Relaxed structures from a DFT study of N at the coincidence interface of Mo(001) with TiN(001)

They can include metastable forms and reference structures, such as a clean host or a free molecule. Learned potentials proposed many of the starting structures, and made any amorphous part.

A periodic cell (Mo74N37Ti36), relaxed in r2SCAN with the first 26 atoms held:
147
Lattice="6.3013 6.3013 0 -6.3013 6.3013 0 -0.3913 -0.3913 23.6406" pbc="T T T"
Ti 0.128 2.231 19.224
N -2.032 6.373 19.151
Ti 2.118 4.221 19.257
N -4.114 4.291 19.339
Ti 0.077 6.375 19.267
Ti -2.03 8.482 19.267
Ti 2.101 8.51 19.252
Ti 0.106 10.506 19.252
Ti -2.035 4.213 19.351
N 0.045 4.298 19.352
N 4.235 4.281 19.358
N 2.178 6.338 19.358
Ti -4.191 6.37 19.351
Ti 4.269 6.372 19.354
N 0.043 8.448 19.354
N -4.107 8.45 19.352
N 0.029 0.049 19.465
N -2.054 2.132 19.465
Mo -3.588 4.816 21.495
Mo -0.289 4.812 21.5
Mo 2.977 5.08 21.509
Mo -3.592 8.115 21.5
Mo -0.277 8.128 21.508
Mo -0.518 1.585 21.584
Mo 3.044 7.966 21.555
Mo -0.438 11.449 21.555
Mo 0.044 2.147 0.98
Mo -3.115 5.289 0.963
Mo 0.029 5.299 0.958
Mo 3.17 5.273 0.967
Mo -3.105 8.433 0.96
Mo 0.022 8.427 0.963
Mo 3.163 8.442 0.983
Mo 0.038 11.57 0.982
Mo -1.559 3.706 2.508
Mo 1.598 3.701 2.495
Mo -4.699 6.845 2.508
Mo -1.555 6.849 2.482
Mo 1.588 6.846 2.51
Mo -1.557 9.991 2.51
Mo 1.589 9.994 2.516
Mo 4.743 6.845 2.556
Mo 0.009 2.113 4.095
Mo -3.145 5.258 4.099
Mo 0.012 5.269 4.1
Mo 3.16 5.262 4.114
Mo -3.137 8.417 4.101
Mo 0.003 8.407 4.124
Mo 3.146 8.413 4.116
Mo 0.008 11.551 4.116
Mo -1.588 3.677 5.638
Mo 1.583 3.687 5.624
Mo -4.728 6.816 5.637
Mo -1.583 6.823 5.642
Mo 1.571 6.825 5.679
Mo 4.713 6.817 5.66
Mo -1.579 9.976 5.68
Mo 1.564 9.968 5.675
Mo -0.006 2.096 7.158
Mo -3.19 5.215 7.212
Mo -0.011 5.262 7.238
Mo -3.141 8.393 7.237
Mo 3.14 5.242 7.25
Mo -0.024 8.38 7.293
Mo 3.09 8.388 7.257
Mo -0.016 11.493 7.258
Mo -1.498 3.512 8.703
Mo 1.486 3.586 8.697
Mo -1.752 6.652 8.712
Mo -4.891 6.905 8.703
Mo 4.85 6.952 8.72
Mo 1.679 6.772 8.855
Mo 1.614 10.016 8.894
Mo -1.632 10.083 8.856
Mo -0.203 8.197 10.126
Mo 0.056 5.429 10.313
Mo -2.971 8.459 10.314
Mo -0.003 2.098 10.562
Mo 2.685 8.443 10.717
Mo 0.043 11.092 10.715
N -1.819 6.582 10.82
Mo -2.19 4.345 10.968
Mo 2.333 4.436 11.001
Mo -4.057 6.213 10.969
Mo 4.164 6.266 11.027
Ti 0.115 8.518 12.802
N 0.081 2.184 12.895
Ti -1.939 6.463 12.909
N 2.202 8.48 12.88
N 0.077 10.606 12.879
Ti 0.082 0.13 12.976
Ti -1.973 2.185 12.976
Ti 2.153 2.18 12.963
Ti -4.164 4.24 13.021
N -2.021 4.285 13.013
Ti 0.078 4.255 12.962
N 2.18 4.282 13.019
N -4.119 6.383 13.013
N 0.088 6.38 12.983
Ti 2.091 6.421 13.005
N 4.282 6.385 13.044
N -2.024 8.492 12.978
Ti -1.983 10.496 13.005
Ti -2.015 4.283 15.046
Ti -4.121 6.388 15.046
N 0.081 8.485 15.044
N -2.033 2.18 15.091
Ti 0.068 2.173 15.127
N 2.177 2.177 15.07
N -4.122 4.282 15.075
N 0.074 4.279 15.071
Ti 2.168 4.27 15.06
N 4.274 4.276 15.079
N -6.224 6.372 15.091
N -2.022 6.382 15.053
Ti 0.068 6.395 15.093
N 2.173 6.377 15.079
Ti 4.28 6.381 15.067
Ti -2.006 8.473 15.092
Ti 2.164 8.477 15.073
Ti 0.072 10.568 15.073
Ti 0.047 0.066 17.247
Ti -2.038 2.149 17.248
N 0.065 2.168 17.191
Ti -4.113 4.292 17.189
N -2.036 4.258 17.207
Ti 0.046 4.287 17.202
N 2.166 4.27 17.187
Ti 4.266 4.304 17.217
N -4.147 6.369 17.207
Ti -2.045 6.361 17.204
N 0.073 6.372 17.202
Ti 2.201 6.37 17.217
N 4.272 6.376 17.229
Ti -4.118 8.45 17.202
N -2.033 8.478 17.201
Ti 0.055 8.459 17.195
N 2.17 8.472 17.187
N 0.068 10.574 17.187
Mo -1.923 6.481 22.933
Mo 1.227 3.33 22.977
Mo -1.921 3.357 23.018
Mo -5.048 6.484 23.017
Mo 1.21 6.485 22.979
Mo -1.92 9.615 22.979
Mo 1.219 9.624 22.988
Mo 4.371 6.475 23.167

A periodic cell (Mo74N37Ti36), relaxed in r2SCAN with the first 26 atoms held:
147
Lattice="6.3013 6.3013 0 -6.3013 6.3013 0 -0.3913 -0.3913 23.6406" pbc="T T T"
Ti 0.128 2.231 19.224
N -2.032 6.373 19.151
Ti 2.118 4.221 19.257
N -4.114 4.291 19.339
Ti 0.077 6.375 19.267
Ti -2.03 8.482 19.267
Ti 2.101 8.51 19.252
Ti 0.106 10.506 19.252
Ti -2.035 4.213 19.351
N 0.045 4.298 19.352
N 4.235 4.281 19.358
N 2.178 6.338 19.358
Ti -4.191 6.37 19.351
Ti 4.269 6.372 19.354
N 0.043 8.448 19.354
N -4.107 8.45 19.352
N 0.029 0.049 19.465
N -2.054 2.132 19.465
Mo -3.588 4.816 21.495
Mo -0.289 4.812 21.5
Mo 2.977 5.08 21.509
Mo -3.592 8.115 21.5
Mo -0.277 8.128 21.508
Mo -0.518 1.585 21.584
Mo 3.044 7.966 21.555
Mo -0.438 11.449 21.555
Mo 0.069 2.172 0.979
Mo -3.086 5.319 0.972
Mo 0.054 5.322 0.962
Mo 3.193 5.296 0.958
Mo -3.081 8.458 0.964
Mo 0.049 8.453 0.964
Mo 3.191 8.472 0.985
Mo 0.067 11.596 0.984
Mo -1.519 3.745 2.517
Mo 1.632 3.734 2.506
Mo -4.661 6.884 2.517
Mo -1.518 6.887 2.498
Mo 1.624 6.886 2.506
Mo -1.517 10.028 2.506
Mo 1.633 10.036 2.523
Mo 4.785 6.887 2.563
Mo 0.059 2.163 4.099
Mo -3.093 5.311 4.126
Mo 0.055 5.319 4.113
Mo 3.207 5.309 4.076
Mo -3.086 8.458 4.115
Mo 0.057 8.461 4.12
Mo 3.2 8.464 4.123
Mo 0.06 11.604 4.122
Mo 1.636 3.739 5.64
Mo -1.526 3.744 5.66
Mo -4.661 6.877 5.66
Mo -1.523 6.881 5.681
Mo 1.623 6.898 5.664
Mo 4.78 6.882 5.66
Mo -1.505 10.026 5.664
Mo 1.638 10.042 5.687
Mo 3.208 5.307 7.097
Mo 0.059 2.161 7.192
Mo -3.09 5.314 7.288
Mo 0.054 5.347 7.264
Mo -3.056 8.458 7.264
Mo 0.057 8.46 7.277
Mo 3.174 8.468 7.263
Mo 0.065 11.577 7.265
Mo -1.375 3.598 8.743
Mo -4.807 7.025 8.742
Mo 1.573 3.676 8.753
Mo 4.838 6.942 8.756
Mo -1.597 6.808 8.857
Mo 1.738 6.779 8.861
Mo -1.622 10.139 8.864
Mo 1.719 10.12 8.852
N 3.213 5.317 9.228
Mo 0.068 8.469 10.065
Mo 0.057 2.153 10.536
Mo 0.019 5.745 10.694
Mo -2.686 8.421 10.671
Mo 2.795 8.506 10.682
Mo 0.103 11.202 10.678
Mo -2.17 4.388 11.004
Mo 2.284 4.396 11.035
Mo -4.014 6.229 11.003
Mo 4.131 6.234 11.043
Ti 0.06 8.464 12.611
N -2.057 8.46 12.847
N 0.056 2.158 12.901
N 0.055 6.349 12.853
N 2.175 8.465 12.866
N 0.061 10.579 12.864
Ti 0.055 0.119 12.988
Ti -1.983 2.159 12.989
Ti 2.099 2.165 12.99
Ti -4.197 4.207 13.023
Ti 0.062 4.199 12.993
N -2.044 4.264 13.029
N -4.141 6.361 13.028
Ti -1.988 6.419 13.01
Ti 2.104 6.423 13.021
Ti -1.983 10.506 13.019
N 2.155 4.259 13.054
N 4.265 6.368 13.061
Ti 0.059 6.385 15.048
Ti -2.019 8.465 15.05
N 0.06 8.464 15.03
N -2.052 2.162 15.099
Ti 0.058 2.161 15.131
N -4.139 4.265 15.079
Ti -2.04 4.256 15.059
N 0.056 4.273 15.086
Ti 2.155 4.257 15.077
N 4.262 4.264 15.079
N -6.242 6.353 15.099
Ti -4.148 6.363 15.059
N -2.045 6.36 15.051
N 2.16 6.365 15.08
Ti 4.265 6.366 15.079
N -4.131 8.46 15.085
Ti 2.137 8.466 15.074
Ti 0.059 10.541 15.074
N 0.057 2.161 17.194
N -2.044 4.25 17.212
Ti -4.125 4.28 17.185
Ti 0.038 4.284 17.203
N 2.159 4.262 17.191
Ti 4.261 4.289 17.205
N -4.155 6.362 17.212
Ti -2.049 6.357 17.188
N 0.066 6.366 17.184
Ti 2.184 6.364 17.205
N 4.263 6.367 17.233
Ti -4.122 8.442 17.203
N -2.039 8.471 17.184
Ti 0.046 8.45 17.204
N 2.159 8.464 17.187
N 0.059 10.563 17.187
Ti 0.041 0.056 17.254
Ti -2.047 2.143 17.254
Mo -1.913 6.493 22.94
Mo 1.24 3.344 22.984
Mo -1.91 3.368 23.022
Mo -5.037 6.496 23.021
Mo 1.222 6.498 22.98
Mo -1.907 9.628 22.981
Mo 1.232 9.636 22.994
Mo 4.384 6.487 23.171

A periodic cell (Mo73N37Ti36), relaxed in r2SCAN with the first 26 atoms held:
146
Lattice="6.3013 6.3013 0 -6.3013 6.3013 0 -0.3913 -0.3913 23.6406" pbc="T T T"
Ti 0.128 2.231 19.224
N -2.032 6.373 19.151
Ti 2.118 4.221 19.257
N -4.114 4.291 19.339
Ti 0.077 6.375 19.267
Ti -2.03 8.482 19.267
Ti 2.101 8.51 19.252
Ti 0.106 10.506 19.252
Ti -2.035 4.213 19.351
N 0.045 4.298 19.352
N 4.235 4.281 19.358
N 2.178 6.338 19.358
Ti -4.191 6.37 19.351
Ti 4.269 6.372 19.354
N 0.043 8.448 19.354
N -4.107 8.45 19.352
N 0.029 0.049 19.465
N -2.054 2.132 19.465
Mo -3.588 4.816 21.495
Mo -0.289 4.812 21.5
Mo 2.977 5.08 21.509
Mo -3.592 8.115 21.5
Mo -0.277 8.128 21.508
Mo -0.518 1.585 21.584
Mo 3.044 7.966 21.555
Mo -0.438 11.449 21.555
Mo 0.062 2.201 1.01
Mo -3.093 5.346 0.997
Mo 0.047 5.35 0.989
Mo 3.186 5.327 0.991
Mo -3.091 8.489 0.991
Mo 0.04 8.483 0.987
Mo 3.184 8.499 1.009
Mo 0.058 11.626 1.012
Mo -1.529 6.929 2.541
Mo 1.614 6.928 2.538
Mo -1.531 10.071 2.54
Mo -1.53 3.786 2.551
Mo 1.622 3.78 2.567
Mo -4.671 6.927 2.553
Mo 4.771 6.928 2.617
Mo 1.623 10.079 2.566
Mo 0.04 8.517 4.147
Mo 0.047 2.218 4.159
Mo -3.104 5.366 4.171
Mo 0.044 5.37 4.159
Mo 3.193 5.367 4.151
Mo -3.105 8.515 4.157
Mo 3.191 8.523 4.167
Mo 0.049 11.663 4.165
Mo -1.538 3.816 5.712
Mo -4.682 6.951 5.707
Mo -1.547 6.95 5.741
Mo 1.617 6.961 5.696
Mo -1.538 10.111 5.703
Mo 1.618 3.813 5.755
Mo 4.761 6.957 5.751
Mo 1.624 10.115 5.75
Mo 0.055 2.235 7.272
Mo 0.058 5.417 7.311
Mo 3.181 5.398 7.315
Mo 0.026 8.549 7.273
Mo 3.196 8.549 7.325
Mo -3.109 8.559 7.315
Mo 0.028 11.683 7.323
Mo -3.102 5.393 7.372
Mo -1.35 3.703 8.775
Mo 1.612 6.994 8.779
Mo -4.79 7.091 8.768
Mo -1.597 10.157 8.804
Mo 4.753 6.991 8.947
Mo -1.621 6.919 8.985
Mo 1.697 10.179 8.987
Mo 1.588 3.883 9.062
Mo -0.092 8.629 10.144
N -0.015 3.978 10.531
Mo 3.326 5.559 10.485
Mo -2.932 8.634 10.504
Mo -0.053 11.406 10.515
Mo 0.082 1.968 10.672
Mo 2.772 8.376 10.671
Mo 0.295 5.95 10.814
Mo -2.22 4.427 10.998
Mo -4.007 6.221 10.998
Ti 0.102 8.427 12.847
N -2.07 8.465 12.802
N 0.037 10.562 12.808
N 0.053 2.1 12.896
Ti -4.208 4.179 12.938
Ti 0.1 4.182 12.892
N 0.1 6.326 12.895
N 4.235 6.301 12.937
Ti -1.978 6.439 12.931
N 2.205 8.412 12.862
Ti -2.028 10.513 12.883
Ti 0.014 0.038 12.971
Ti -2.017 2.074 12.983
Ti 2.129 2.163 12.983
N -2.019 4.232 12.995
N 2.149 4.21 13.013
N -4.141 6.341 13.007
Ti 2.176 6.321 12.955
N -4.139 4.239 15.045
Ti -2.035 4.245 15.001
N 0.064 4.24 15.046
Ti -4.142 6.329 15.022
N -2.033 6.35 15.012
Ti 0.07 6.335 14.997
N 0.063 8.444 14.996
Ti 2.161 8.448 15.046
Ti -2.033 8.46 15.035
N -2.038 10.537 15.033
Ti 0.053 10.536 15.046
N -2.045 2.133 15.063
Ti 0.056 2.141 15.091
Ti 2.17 4.238 15.075
N -6.244 6.334 15.073
N 2.163 6.339 15.056
Ti 4.254 6.31 15.078
N -4.135 8.439 15.064
Ti 0.04 0.048 17.23
Ti -2.046 2.134 17.219
N 0.059 2.15 17.176
N -2.042 4.24 17.194
Ti -4.118 4.272 17.185
Ti 0.035 4.271 17.198
N 2.159 4.251 17.189
Ti 4.26 4.281 17.203
N -4.153 6.349 17.2
Ti -2.05 6.34 17.186
N 0.067 6.352 17.163
Ti 2.189 6.352 17.212
N 4.263 6.357 17.229
Ti -4.122 8.428 17.185
Ti 0.047 8.44 17.165
N -2.039 8.459 17.172
N 2.16 8.453 17.172
N 0.061 10.553 17.171
Mo -1.914 3.379 23.036
Mo 1.239 3.36 23.011
Mo -5.043 6.511 23.037
Mo -1.918 6.505 22.962
Mo 1.219 6.512 22.996
Mo -1.911 9.641 22.999
Mo 1.227 9.652 23.019
Mo 4.38 6.502 23.195

A periodic cell (Mo74N36Ti36), relaxed in r2SCAN with the first 26 atoms held:
146
Lattice="6.3013 6.3013 0 -6.3013 6.3013 0 -0.3913 -0.3913 23.6406" pbc="T T T"
Ti 0.128 2.231 19.224
N -2.032 6.373 19.151
Ti 2.118 4.221 19.257
N -4.114 4.291 19.339
Ti 0.077 6.375 19.267
Ti -2.03 8.482 19.267
Ti 2.101 8.51 19.252
Ti 0.106 10.506 19.252
Ti -2.035 4.213 19.351
N 0.045 4.298 19.352
N 4.235 4.281 19.358
N 2.178 6.338 19.358
Ti -4.191 6.37 19.351
Ti 4.269 6.372 19.354
N 0.043 8.448 19.354
N -4.107 8.45 19.352
N 0.029 0.049 19.465
N -2.054 2.132 19.465
Mo -3.588 4.816 21.495
Mo -0.289 4.812 21.5
Mo 2.977 5.08 21.509
Mo -3.592 8.115 21.5
Mo -0.277 8.128 21.508
Mo -0.518 1.585 21.584
Mo 3.044 7.966 21.555
Mo -0.438 11.449 21.555
Mo 0.038 2.072 0.989
Mo -3.124 5.218 0.959
Mo 0.027 5.223 0.96
Mo 3.166 5.203 0.964
Mo -3.11 8.362 0.954
Mo 0.016 8.354 0.951
Mo 3.157 8.369 0.988
Mo 0.032 11.497 0.985
Mo -1.565 3.597 2.513
Mo 1.594 3.596 2.521
Mo -4.713 6.746 2.513
Mo -1.562 6.747 2.486
Mo 1.583 6.741 2.499
Mo -1.565 9.892 2.499
Mo 1.582 9.895 2.526
Mo 4.733 6.738 2.592
Mo -0.002 1.971 4.105
Mo -3.159 5.124 4.072
Mo 0.003 5.126 4.09
Mo 3.152 5.124 4.118
Mo -3.147 8.28 4.076
Mo 0.001 8.28 4.081
Mo 3.139 8.273 4.128
Mo -0.01 11.427 4.129
Mo -1.589 3.483 5.636
Mo 1.57 6.649 5.641
Mo -4.766 6.664 5.64
Mo -1.582 6.657 5.614
Mo -1.573 9.827 5.65
Mo 1.57 3.497 5.68
Mo 4.689 6.648 5.748
Mo 1.55 9.812 5.677
Mo -3.147 5.108 7.105
Mo -3.127 8.163 7.149
Mo -0.1 1.877 7.216
Mo -0.027 5.014 7.185
Mo -0.057 8.152 7.157
Mo 3.125 5.058 7.274
Mo 3.014 8.219 7.343
Mo -0.01 11.303 7.334
Mo -1.656 3.297 8.667
Mo 1.537 6.51 8.726
Mo -4.957 6.727 8.717
Mo -1.668 9.81 8.732
Mo 1.816 3.091 8.826
Mo -1.643 6.55 8.884
Mo 4.601 6.587 9.03
Mo -4.023 4.335 9.433
Mo 0.498 8.797 9.718
Mo 0.235 4.435 9.975
Mo 2.902 5 10.61
Mo -0.242 1.848 10.721
Mo 2.804 8.145 10.704
Mo -0.226 11.182 10.672
Mo -2.165 8.442 10.9
Mo -3.984 6.627 11.022
Mo -2.073 4.468 11.054
Mo 0.105 6.597 11.067
N 0.065 2.234 12.921
Ti 2.131 2.331 12.95
Ti -4.154 4.305 12.855
Ti 0.117 4.322 12.935
N 2.221 4.386 12.879
N 2.233 8.529 12.894
Ti 0.102 8.605 12.852
N 0.061 10.696 12.851
Ti 0.048 0.168 12.991
Ti -1.99 2.22 12.983
Ti 4.289 4.377 12.956
Ti 2.232 6.448 12.99
N -4.136 6.46 13.036
Ti -1.997 6.473 13.023
N -2.013 8.579 12.978
N -2.018 4.342 13.074
N 4.298 6.448 13.129
N 0.11 6.459 13.084
N -4.129 4.32 15.043
Ti -4.131 6.421 15.039
Ti -2.018 8.536 15.034
N 0.085 8.538 15.039
N 0.079 0.121 15.1
N -2.025 2.223 15.104
Ti 0.077 2.225 15.098
N 2.179 2.228 15.059
Ti -2.03 4.321 15.054
N 0.083 4.323 15.062
Ti 2.185 4.329 15.084
N 4.282 4.325 15.076
N -2.025 6.429 15.082
Ti 0.089 6.433 15.069
N 2.184 6.426 15.094
Ti 4.273 6.419 15.134
Ti 2.177 8.529 15.07
Ti 0.081 10.621 15.062
N 0.069 2.193 17.185
Ti -4.115 4.316 17.217
N -2.038 4.278 17.213
Ti 0.05 4.308 17.204
N 2.168 4.292 17.188
Ti 4.269 4.326 17.23
N -4.148 6.39 17.207
Ti -2.05 6.378 17.206
N 0.075 6.395 17.196
Ti 2.203 6.391 17.234
Ti -4.112 8.471 17.195
N -2.032 8.503 17.183
Ti 0.054 8.487 17.198
N 2.168 8.497 17.182
N 0.069 10.595 17.177
Ti 0.049 0.088 17.255
Ti -2.035 2.173 17.259
N 4.275 6.397 17.256
Mo -1.93 6.443 22.937
Mo -1.925 3.322 23.024
Mo 1.218 3.29 22.992
Mo -5.054 6.443 23.025
Mo 1.207 6.444 22.977
Mo -1.925 9.582 22.977
Mo 1.221 9.584 22.999
Mo 4.366 6.437 23.175

A periodic cell (Mo74N37Ti36), relaxed in r2SCAN with the first 26 atoms held:
147
Lattice="6.3013 6.3013 0 -6.3013 6.3013 0 -0.3913 -0.3913 23.6406" pbc="T T T"
Ti 0.128 2.231 19.224
N -2.032 6.373 19.151
Ti 2.118 4.221 19.257
N -4.114 4.291 19.339
Ti 0.077 6.375 19.267
Ti -2.03 8.482 19.267
Ti 2.101 8.51 19.252
Ti 0.106 10.506 19.252
Ti -2.035 4.213 19.351
N 0.045 4.298 19.352
N 4.235 4.281 19.358
N 2.178 6.338 19.358
Ti -4.191 6.37 19.351
Ti 4.269 6.372 19.354
N 0.043 8.448 19.354
N -4.107 8.45 19.352
N 0.029 0.049 19.465
N -2.054 2.132 19.465
Mo -3.588 4.816 21.495
Mo -0.289 4.812 21.5
Mo 2.977 5.08 21.509
Mo -3.592 8.115 21.5
Mo -0.277 8.128 21.508
Mo -0.518 1.585 21.584
Mo 3.044 7.966 21.555
Mo -0.438 11.449 21.555
Mo 0.067 2.171 0.984
Mo -3.088 5.318 0.968
Mo 0.052 5.322 0.967
Mo 3.193 5.296 0.972
Mo -3.082 8.458 0.968
Mo 0.047 8.452 0.968
Mo 3.19 8.469 0.989
Mo 0.064 11.595 0.988
Mo -1.52 3.744 2.519
Mo 1.633 3.737 2.511
Mo -4.662 6.884 2.518
Mo -1.517 6.888 2.501
Mo 1.624 6.884 2.517
Mo -1.52 10.029 2.517
Mo 1.63 10.034 2.525
Mo 4.781 6.885 2.565
Mo 0.058 2.163 4.103
Mo -3.096 5.309 4.11
Mo 0.056 5.32 4.119
Mo 3.203 5.307 4.12
Mo -3.087 8.461 4.12
Mo 0.052 8.458 4.13
Mo 3.198 8.46 4.128
Mo 0.054 11.603 4.128
Mo -1.522 3.742 5.657
Mo 1.644 3.748 5.655
Mo -4.665 6.882 5.655
Mo -1.522 6.884 5.686
Mo 1.632 6.885 5.681
Mo 4.771 6.875 5.67
Mo -1.52 10.038 5.682
Mo 1.634 10.039 5.676
Mo 0.061 2.165 7.169
Mo -3.103 5.302 7.24
Mo 0.052 5.344 7.268
Mo 3.209 5.31 7.264
Mo -3.06 8.457 7.267
Mo 0.055 8.46 7.257
Mo 3.176 8.456 7.265
Mo 0.053 11.58 7.266
Mo -1.372 3.601 8.74
Mo 1.519 3.622 8.733
Mo -4.803 7.031 8.737
Mo 4.917 7.019 8.743
Mo 1.737 6.805 8.836
Mo -1.601 10.14 8.837
Mo 1.738 10.141 8.828
Mo -1.646 6.758 8.871
Mo -0.019 8.386 10.014
Mo 0.054 2.152 10.569
Mo 0.1 5.719 10.626
Mo -2.695 8.501 10.618
Mo 2.656 8.407 10.777
Mo 0.005 11.06 10.776
N -4.201 4.201 10.855
Mo -2.103 4.373 10.966
Mo 2.311 4.416 10.989
Mo -4.032 6.301 10.966
Mo 4.15 6.253 11.008
Ti 0.05 8.454 12.628
N 0.065 6.342 12.848
N -2.063 8.469 12.845
N 0.062 2.164 12.907
Ti -4.184 4.219 12.947
N 2.164 8.448 12.909
N 0.045 10.568 12.909
Ti 0.063 0.122 12.979
Ti -1.982 2.166 12.978
Ti 2.106 2.164 12.982
Ti 0.061 4.208 12.983
N -2.036 4.264 13.023
N 2.165 4.268 13.025
N -4.141 6.368 13.022
Ti -1.982 6.422 12.972
Ti 2.105 6.406 13.024
N 4.264 6.367 13.046
Ti -1.998 10.508 13.021
Ti -2.043 4.26 15.048
Ti -4.144 6.361 15.048
N -2.045 6.36 15.034
N 0.058 8.462 15.026
N -2.05 2.164 15.092
Ti 0.058 2.162 15.125
N -4.145 4.259 15.079
N 0.057 4.272 15.079
Ti 2.156 4.258 15.074
N 4.259 4.265 15.082
N -6.24 6.355 15.093
Ti 0.055 6.383 15.057
N 2.162 6.362 15.083
Ti 4.268 6.37 15.074
N -4.133 8.461 15.078
Ti -2.021 8.46 15.058
Ti 2.134 8.465 15.072
Ti 0.059 10.537 15.071
N 0.056 2.16 17.192
N -2.046 4.25 17.207
Ti -4.126 4.279 17.199
Ti 0.037 4.282 17.198
N 2.158 4.261 17.19
Ti 4.26 4.289 17.204
N -4.155 6.36 17.207
Ti -2.051 6.354 17.188
N 0.065 6.365 17.185
Ti 2.184 6.363 17.202
N 4.263 6.367 17.228
Ti -4.123 8.441 17.198
Ti 0.045 8.45 17.2
N -2.04 8.47 17.185
N 2.158 8.464 17.185
N 0.059 10.563 17.185
Ti 0.042 0.057 17.253
Ti -2.047 2.145 17.253
Mo -1.914 6.492 22.942
Mo 1.24 3.344 22.986
Mo -1.909 3.367 23.024
Mo -5.039 6.497 23.022
Mo 1.22 6.498 22.983
Mo -1.907 9.627 22.984
Mo 1.232 9.636 22.994
Mo 4.383 6.487 23.171

A periodic cell (Mo74N37Ti36), relaxed in r2SCAN with the first 26 atoms held:
147
Lattice="6.3013 6.3013 0 -6.3013 6.3013 0 -0.3913 -0.3913 23.6406" pbc="T T T"
Ti 0.128 2.231 19.224
N -2.032 6.373 19.151
Ti 2.118 4.221 19.257
N -4.114 4.291 19.339
Ti 0.077 6.375 19.267
Ti -2.03 8.482 19.267
Ti 2.101 8.51 19.252
Ti 0.106 10.506 19.252
Ti -2.035 4.213 19.351
N 0.045 4.298 19.352
N 4.235 4.281 19.358
N 2.178 6.338 19.358
Ti -4.191 6.37 19.351
Ti 4.269 6.372 19.354
N 0.043 8.448 19.354
N -4.107 8.45 19.352
N 0.029 0.049 19.465
N -2.054 2.132 19.465
Mo -3.588 4.816 21.495
Mo -0.289 4.812 21.5
Mo 2.977 5.08 21.509
Mo -3.592 8.115 21.5
Mo -0.277 8.128 21.508
Mo -0.518 1.585 21.584
Mo 3.044 7.966 21.555
Mo -0.438 11.449 21.555
Mo 0.067 2.171 0.984
Mo -3.088 5.318 0.971
Mo 0.054 5.32 0.966
Mo 3.193 5.296 0.969
Mo -3.082 8.459 0.968
Mo 0.047 8.452 0.968
Mo 3.191 8.469 0.989
Mo 0.063 11.595 0.989
Mo -1.52 3.742 2.517
Mo 1.634 3.735 2.511
Mo -4.661 6.882 2.52
Mo -1.517 6.885 2.5
Mo 1.625 6.883 2.516
Mo -1.519 10.026 2.518
Mo 1.63 10.032 2.525
Mo 4.781 6.882 2.567
Mo 0.058 2.16 4.103
Mo -3.096 5.31 4.12
Mo 0.054 5.317 4.119
Mo 3.205 5.308 4.109
Mo -3.086 8.459 4.119
Mo 0.052 8.46 4.13
Mo 3.198 8.461 4.128
Mo 0.057 11.6 4.126
Mo -1.527 3.741 5.652
Mo 1.639 3.738 5.655
Mo -4.66 6.872 5.655
Mo -1.52 6.883 5.679
Mo 1.636 6.88 5.673
Mo 4.777 6.875 5.673
Mo -1.521 10.037 5.689
Mo 1.631 10.033 5.684
Mo 0.062 2.156 7.167
Mo 3.197 5.316 7.234
Mo -3.091 5.308 7.265
Mo 0.052 5.341 7.264
Mo -3.06 8.465 7.267
Mo 0.056 8.456 7.256
Mo 3.176 8.463 7.265
Mo 0.053 11.578 7.268
Mo -1.385 3.602 8.738
Mo 1.496 3.592 8.74
Mo -4.781 6.999 8.73
Mo 4.931 7.022 8.743
Mo -1.599 6.782 8.839
Mo 1.74 6.777 8.827
Mo 1.736 10.117 8.833
Mo -1.647 10.164 8.871
Mo -0.018 8.536 10.01
Mo 0.055 2.16 10.57
Mo -2.703 8.429 10.608
Mo 0.098 11.212 10.615
Mo 0.007 5.865 10.78
Mo 2.649 8.519 10.787
N 2.103 6.426 10.855
Mo 2.273 4.325 10.964
Mo -2.148 4.363 11.001
Mo -3.993 6.204 10.986
Mo 4.201 6.254 10.97
Ti 0.049 8.477 12.63
N -2.062 8.457 12.845
N 0.064 2.152 12.908
N 0.046 6.359 12.898
Ti 2.12 6.402 12.946
N 2.163 8.475 12.912
N 0.063 10.584 12.863
Ti 0.058 0.111 12.977
Ti -1.979 2.154 12.978
Ti 2.107 2.163 12.98
Ti -4.199 4.217 13.024
Ti 0.068 4.197 12.981
N -2.037 4.257 13.033
N 2.163 4.259 13.03
N -4.137 6.357 13.015
Ti -1.997 6.42 13.01
N 4.266 6.36 13.035
Ti -1.983 10.506 12.978
Ti 0.061 6.387 15.046
N 0.058 8.466 15.026
N -2.049 2.157 15.092
Ti 0.058 2.162 15.125
N -4.141 4.265 15.083
Ti -2.035 4.253 15.054
N 0.061 4.27 15.08
Ti 2.16 4.26 15.067
N 4.26 4.266 15.062
N -6.243 6.353 15.092
Ti -4.147 6.362 15.055
N -2.045 6.36 15.053
N 2.157 6.368 15.079
Ti 4.262 6.361 15.069
N -4.132 8.461 15.078
Ti -2.022 8.473 15.058
Ti 2.134 8.464 15.069
Ti 0.053 10.543 15.083
Ti 0.039 0.058 17.248
N 0.056 2.161 17.191
N -2.043 4.249 17.209
Ti -4.124 4.281 17.188
Ti 0.039 4.284 17.202
N 2.159 4.265 17.184
Ti 4.257 4.291 17.203
N -4.157 6.362 17.212
Ti -2.051 6.356 17.188
N 0.066 6.366 17.182
Ti 2.186 6.365 17.216
N 4.262 6.367 17.226
Ti -4.122 8.443 17.199
Ti 0.045 8.45 17.2
N -2.04 8.471 17.185
N 2.158 8.463 17.185
N 0.058 10.564 17.187
Ti -2.048 2.141 17.253
Mo -1.913 6.492 22.942
Mo 1.241 3.344 22.988
Mo -1.909 3.368 23.022
Mo -5.037 6.496 23.022
Mo 1.221 6.497 22.982
Mo -1.907 9.627 22.985
Mo 1.232 9.636 22.995
Mo 4.384 6.486 23.173
